Relaxed structures from a DFT study of the aqueous equilibrium [Fe(H2O)6]²⁺ + C2O4²⁻ ⇌ [Fe(C2O4)(H2O)4] + 2 H2O; ligand, in any protonation state: oxalate

They can include metastable forms and fragments. Learned potentials proposed many of the starting structures.

A dissolved species (2 C, 1 Fe, 8 H and 8 O atoms, quintet), relaxed in B3LYP-D4 in a continuum of water:
19
pbc="F F F"
Fe -0.242 -0.066 -0.038
O 1.816 0.496 -0.113
C 2.368 0.697 1.016
O 3.551 1.02 1.207
C 1.419 0.503 2.256
O 0.218 0.171 1.966
O 1.864 0.675 3.397
O -0.438 -0.245 -2.191
O -0.927 1.995 -0.294
O 0.246 -2.199 -0.052
O -2.303 -0.616 0.337
H 0.152 -0.887 -2.621
H -0.336 0.58 -2.693
H -0.429 2.552 -0.913
H -1.862 2.137 -0.515
H 0.971 -2.482 -0.633
H -0.473 -2.832 -0.21
H -2.598 -1.495 0.05
H -2.996 -0.002 0.044

A dissolved species (2 C, 1 Fe, 6 H and 7 O atoms, quintet), relaxed in B3LYP-D4 in a continuum of water:
16
pbc="F F F"
Fe 0.231 0.117 0.175
O 0.244 -0.49 -1.749
C -0.859 -0.951 -2.227
O -1.02 -1.362 -3.377
C -2.058 -0.965 -1.21
O -3.16 -1.389 -1.583
O -1.771 -0.522 -0.049
O 0.574 -1.099 1.843
O 2.295 0.706 0.216
O -0.296 2.037 0.821
H 1.3 -0.905 2.458
H -0.18 -1.379 2.388
H 2.571 1.432 -0.366
H 2.966 0.013 0.107
H 0.332 2.573 1.333
H -1.169 2.183 1.22

A dissolved species (2 C, 1 Fe, 10 H and 9 O atoms, quintet), relaxed in B3LYP-D4 in a continuum of water:
22
pbc="F F F"
Fe 0.064 0.359 0.444
O 0.434 -1.642 0.598
C 0.35 -2.635 -0.209
O 0.588 -3.814 0.097
C -0.068 -2.308 -1.656
O 0.861 -2.051 -2.466
O -1.304 -2.274 -1.899
O 1.899 0.866 1.487
O -0.986 0.35 2.352
O 1.217 0.544 -1.458
O -0.314 2.483 0.241
O -1.848 0.09 -0.587
H 2.661 1.087 0.928
H 1.875 1.549 2.177
H -1.929 0.581 2.332
H -0.605 0.883 3.068
H 1.248 -0.316 -1.934
H 0.816 1.165 -2.086
H 0.465 3.047 0.105
H -0.94 2.731 -0.458
H -2.619 0.072 0
H -1.863 -0.767 -1.077

A dissolved species (2 C, 1 Fe, 8 H and 8 O atoms, quintet), relaxed in B3LYP-D4 in a continuum of water:
19
pbc="F F F"
Fe -0.092 -0.107 0.224
O 0.911 1.132 -3.594
C 0.498 0.639 -2.533
O 0.844 0.983 -1.358
C -0.559 -0.525 -2.593
O -0.932 -0.973 -1.454
O -0.958 -0.932 -3.691
O 1.557 -1.541 0.333
O -1.187 -1.362 1.605
O 0.942 0.978 1.788
O -1.679 1.386 0.441
H 1.637 -2.078 1.138
H 2.448 -1.197 0.162
H -1.821 -0.935 2.204
H -0.688 -1.986 2.156
H 1.907 0.87 1.81
H 0.786 1.936 1.818
H -2.18 1.401 1.272
H -1.434 2.31 0.271

A dissolved species (2 C, 1 Fe, 8 H and 8 O atoms, quintet), relaxed in B3LYP-D4 in a continuum of water:
19
pbc="F F F"
Fe -0.124 0.227 -0.142
O 1.627 0.306 0.954
C 2.016 -0.776 1.516
O 3.037 -0.903 2.203
C 1.079 -2.018 1.279
O 1.383 -3.107 1.791
O 0.058 -1.783 0.558
O -1.965 -0.134 -1.221
O -1.396 0.798 1.542
O -0.067 2.316 -0.725
O 0.879 -0.239 -2.028
H -2.738 -0.37 -0.682
H -1.921 -0.803 -1.924
H -1.97 0.107 1.911
H -1.959 1.584 1.457
H -0.077 2.974 -0.011
H 0.656 2.586 -1.314
H 0.743 0.365 -2.776
H 0.739 -1.13 -2.388

A dissolved species (2 C, 1 Fe, 10 H and 9 O atoms, quintet), relaxed in B3LYP-D4 in a continuum of water:
22
pbc="F F F"
Fe 0.067 -0.172 -0.065
O -0.894 1.672 -0.672
C -1.431 2.408 0.217
O -2.007 3.489 0.023
C -1.318 1.84 1.674
O -1.808 2.477 2.619
O -0.704 0.728 1.754
O 1.978 0.85 0.129
O 0.644 -1.539 1.778
O 1.166 -1.945 -0.864
O 0.183 0.044 -2.439
O -1.79 -1.285 -0.307
H 2.637 0.435 0.708
H 1.596 -1.623 1.947
H 0.894 -2.187 -1.764
H 1.077 0.167 -2.795
H -1.91 -2.052 0.276
H 2.449 1.046 -0.697
H 1.052 -2.749 -0.333
H -0.218 0.93 -2.448
H -1.984 -1.609 -1.201
H 0.318 -0.925 2.459

A dissolved species with 12 outer waters (2 C, 1 Fe, 32 H and 20 O atoms, quintet), relaxed in B3LYP-D4 in a continuum of water:
55
pbc="F F F"
Fe 0.249 0.151 0.344
O 0.962 1.256 -3.57
C 0.661 0.676 -2.514
O 1.337 0.682 -1.439
C -0.673 -0.137 -2.421
O -0.976 -0.519 -1.248
O -1.334 -0.356 -3.452
O 1.389 -1.668 0.672
O -1.107 -0.463 1.86
O 1.763 1.208 1.513
O -0.774 2.111 0.354
H 1.064 -2.142 1.474
H 2.333 -1.446 0.834
H -1.422 0.273 2.432
H -0.777 -1.198 2.426
H 2.617 0.71 1.47
H 1.903 2.067 1.044
H -1.169 2.252 1.243
H -0.071 2.792 0.253
O -1.593 -4.577 1.815
H -2.431 -4.079 1.624
H -1.858 -5.313 2.387
O -3.707 -1.775 -3.444
H -2.839 -1.304 -3.467
H -3.505 -2.683 -3.715
O 0.885 2.033 4.003
H 1.273 1.684 3.165
H 1.047 1.343 4.664
O 0.065 -2.72 2.825
H -0.525 -3.47 2.541
H 0.415 -2.954 3.697
O 4.051 0.768 -1.399
H 4.357 1.685 -1.331
H 3.067 0.834 -1.479
O -1.631 1.961 2.994
H -0.783 2.066 3.497
H -2.334 2.336 3.545
O 3.854 -0.443 1.011
H 4.095 -0.029 0.141
H 4.683 -0.613 1.484
O 1.607 3.516 0.058
H 1.794 4.4 0.405
H 1.883 3.531 -0.895
O -3.553 -1.327 -0.68
H -2.621 -1.033 -0.798
H -3.803 -1.594 -1.593
O -0.904 0.246 -6.126
H -0.996 0.072 -5.162
H -1.659 -0.208 -6.527
O 2.283 3.546 -2.608
H 1.909 2.732 -3.019
H 3.24 3.471 -2.738
O -3.857 -3.176 1.266
H -3.735 -2.502 0.545
H -4.151 -2.669 2.038
